Relaxed structures: Fm-3m Al(100) on I4/mcm W2B(001)

4 cells of Al(100) on 1 of W2B(001), with [01-1] along [010]; the film is strained by −1.5% and −1.5% in the plane and +1.8% along its normal. The learned potential PET-MAD placed the film on the substrate, for up to three pairs of terminations. DFT then relaxed up to 6 Å on each side of the interface, with the rest of the substrate held and the rest of the film rigid, and the same atoms of each slab alone.

The interface (Al24B10W20), relaxed in r2SCAN+rVV10:
54
Lattice="5.5419 0 0 0 5.5419 0 0 0 35.84" pbc="T T F"
B 0.002 0 6.702
B 2.773 2.767 6.699
W 1.821 0.953 7.42
W 4.589 1.816 7.419
W 0.956 3.723 7.42
W 3.728 4.586 7.417
B 2.773 2.768 8.627
B 0.001 5.54 8.627
W 3.722 0.947 9.778
W 0.951 1.821 9.778
W 4.593 3.721 9.775
W 1.821 4.591 9.778
B 2.772 2.769 10.999
B 0.002 5.541 11.002
W 1.832 0.94 12.166
W 4.601 1.829 12.166
W 0.942 3.709 12.166
W 3.712 4.598 12.166
B 0.001 5.54 13.348
B 2.771 2.769 13.356
W 3.71 0.935 14.556
W 0.936 1.831 14.556
W 4.606 3.708 14.557
W 1.833 4.604 14.556
B 2.771 2.77 15.733
B 0 5.541 15.742
W 1.747 1.024 16.907
W 4.516 1.747 16.907
W 1.026 3.795 16.909
W 3.795 4.514 16.909
Al 5.539 0.001 18.815
Al 2.769 2.768 18.818
Al 5.538 2.773 19.079
Al 2.766 5.538 19.079
Al 1.397 1.367 21.034
Al 4.168 1.402 21.034
Al 1.362 4.138 21.034
Al 4.134 4.173 21.034
Al 2.764 2.77 23.062
Al 5.535 2.77 23.082
Al 2.765 5.541 23.082
Al 5.536 5.541 23.062
Al 1.379 1.384 25.109
Al 4.15 1.384 25.109
Al 1.379 4.155 25.109
Al 4.15 4.155 25.109
Al 2.762 2.769 27.149
Al 5.533 2.769 27.149
Al 2.762 5.54 27.149
Al 5.533 5.54 27.149
Al 1.377 1.382 29.2
Al 4.149 1.382 29.2
Al 1.377 4.153 29.2
Al 4.149 4.153 29.2

The strained slab of Fm-3m Al(100) alone (Al24), relaxed in r2SCAN+rVV10:
24
Lattice="5.5419 0 0 0 5.5419 0 0 0 24" pbc="T T F"
Al 2.762 0.002 6.868
Al 5.533 0.002 6.868
Al 2.762 2.773 6.868
Al 5.533 2.773 6.868
Al 1.377 1.387 8.896
Al 4.147 1.387 8.896
Al 1.377 4.158 8.896
Al 4.147 4.158 8.896
Al 2.762 0.002 10.973
Al 5.533 0.002 10.973
Al 2.762 2.773 10.973
Al 5.533 2.773 10.973
Al 1.377 1.388 13.018
Al 4.148 1.388 13.018
Al 1.377 4.159 13.018
Al 4.148 4.159 13.018
Al 2.761 0.001 15.058
Al 5.532 0.001 15.058
Al 2.761 2.772 15.058
Al 5.532 2.772 15.058
Al 1.376 1.385 17.11
Al 4.147 1.385 17.11
Al 1.376 4.156 17.11
Al 4.147 4.156 17.11

The interface (Al24B10W20), relaxed in r2SCAN+rVV10:
54
Lattice="5.5419 0 0 0 5.5419 0 0 0 35.84" pbc="T T F"
B 2.771 2.765 6.566
W 1.791 0.972 7.331
W 4.569 1.786 7.33
W 0.974 3.752 7.327
W 3.76 4.561 7.326
B 2.771 2.768 8.46
B 0.001 5.54 8.508
W 3.719 0.955 9.665
W 0.958 1.822 9.665
W 4.584 3.719 9.662
W 1.822 4.582 9.663
B 2.772 2.769 10.92
B 0.001 5.54 10.875
W 1.828 0.943 12.053
W 4.599 1.828 12.053
W 0.943 3.714 12.053
W 3.714 4.599 12.053
B 2.771 2.77 13.197
B 5.539 0.003 13.276
W 3.702 0.966 14.448
W 0.95 1.854 14.427
W 4.583 3.706 14.441
W 1.846 4.601 14.421
B 5.526 0.013 15.561
B 2.793 2.768 15.712
W 1.787 0.916 16.772
W 0.93 3.745 16.758
W 3.758 4.615 16.815
W 4.629 1.78 16.867
B 2.747 2.76 17.57
Al 0.266 5.412 18.716
Al 3.224 0.593 19.011
Al 1.058 2.467 19.025
Al 4.034 3.347 19.211
Al 5.168 1.712 21.165
Al 2.408 4.576 21.18
Al 2.415 1.816 21.252
Al 5.233 4.538 21.259
Al 3.792 3.136 23.246
Al 1.051 0.4 23.253
Al 3.813 0.362 23.252
Al 1.012 3.169 23.256
Al 2.416 1.762 25.315
Al 5.186 1.762 25.315
Al 2.416 4.533 25.315
Al 5.186 4.533 25.315
Al 1.028 0.375 27.355
Al 3.799 0.375 27.355
Al 1.028 3.146 27.355
Al 3.799 3.146 27.355
Al 2.414 1.759 29.406
Al 5.185 1.759 29.406
Al 2.414 4.53 29.406
Al 5.185 4.53 29.406

The interface (Al24B10W20), relaxed in r2SCAN+rVV10:
54
Lattice="5.5419 0 0 0 5.5419 0 0 0 35.84" pbc="T T F"
W 3.825 0.873 6.939
W 0.876 1.709 6.933
W 4.668 3.824 6.94
W 1.712 4.669 6.933
B 2.767 2.77 7.78
B 0 5.54 8.212
W 1.85 0.987 9.236
W 4.555 1.849 9.239
W 0.987 3.691 9.237
W 3.693 4.556 9.24
B 0.001 5.54 10.37
B 2.772 2.77 10.53
W 3.714 0.943 11.625
W 0.943 1.828 11.625
W 4.599 3.714 11.625
W 1.828 4.599 11.625
B 5.541 0 12.824
B 2.771 2.771 12.77
W 1.837 0.946 14.008
W 4.596 1.838 14.007
W 0.945 3.704 14.008
W 3.703 4.597 14.007
B 5.541 0.001 15.168
B 2.77 2.772 15.227
W 3.716 0.933 16.364
W 0.931 1.825 16.364
W 4.608 3.718 16.364
W 1.823 4.61 16.364
B 2.77 2.772 17.323
B 5.54 0.001 17.395
Al 1.825 0.948 18.656
Al 4.593 1.828 18.656
Al 0.945 3.716 18.657
Al 3.713 4.596 18.657
Al 5.537 0.002 20.698
Al 2.766 2.772 20.697
Al 2.765 0 20.948
Al 5.536 2.773 20.948
Al 1.366 1.399 22.896
Al 4.137 1.374 22.896
Al 4.163 4.145 22.896
Al 1.391 4.171 22.896
Al 2.764 0.002 24.96
Al 5.535 0.002 24.96
Al 2.764 2.773 24.96
Al 5.535 2.773 24.96
Al 1.377 1.386 26.999
Al 4.147 1.386 26.999
Al 1.377 4.157 26.999
Al 4.147 4.157 26.999
Al 2.763 2.77 29.051
Al 5.534 2.77 29.051
Al 2.763 5.541 29.051
Al 5.534 5.541 29.051
